Relaxed structures: ZrSe2 on WSeTe

In the stack, the two sheets are strained by up to about 3% to share a cell.

The stack (Se23Te9W9Zr7), relaxed in r2SCAN+rVV10:
48
Lattice="10.153 0 0 -5.0765 8.7928 0 0 0 24.2562" pbc="T T F"
Se 0.001 1.953 6.985
Se 3.385 1.954 6.985
Se 6.768 1.954 6.985
Se -1.693 4.884 6.984
Se 1.693 4.885 6.984
Se 5.077 4.885 6.986
Se -3.385 7.816 6.986
Se -0.001 7.817 6.985
Se 3.384 7.816 6.986
W 0 -0.001 8.615
W 3.383 0.001 8.614
W 6.768 0 8.614
W 1.694 2.931 8.611
W 5.077 2.931 8.615
W 8.461 2.928 8.611
W -3.385 5.861 8.613
W -0.001 5.862 8.608
W 3.386 5.864 8.612
Te 0.005 1.955 10.487
Te 3.386 1.957 10.491
Te 6.769 1.952 10.492
Te -1.691 4.88 10.482
Te 1.691 4.889 10.479
Te 5.076 4.885 10.492
Te -3.384 7.814 10.492
Te -0.005 7.814 10.486
Te 3.382 7.818 10.491
Se 2.486 0.587 14.133
Se 9.008 1.846 14.136
Se 5.384 3.1 14.132
Se 1.761 4.353 14.144
Se -1.867 5.619 14.142
Se 4.663 6.868 14.132
Se 1.04 8.126 14.137
Zr 0.311 0.17 15.691
Zr 6.837 1.426 15.693
Zr 3.212 2.682 15.694
Zr -0.414 3.937 15.693
Zr 6.112 5.195 15.692
Zr 2.486 6.452 15.692
Zr -1.142 7.707 15.693
Se 4.662 1.007 17.241
Se 1.035 2.262 17.241
Se 7.562 3.519 17.241
Se 3.937 4.776 17.241
Se 0.308 6.032 17.239
Se -3.316 7.29 17.241
Se 3.211 8.544 17.241
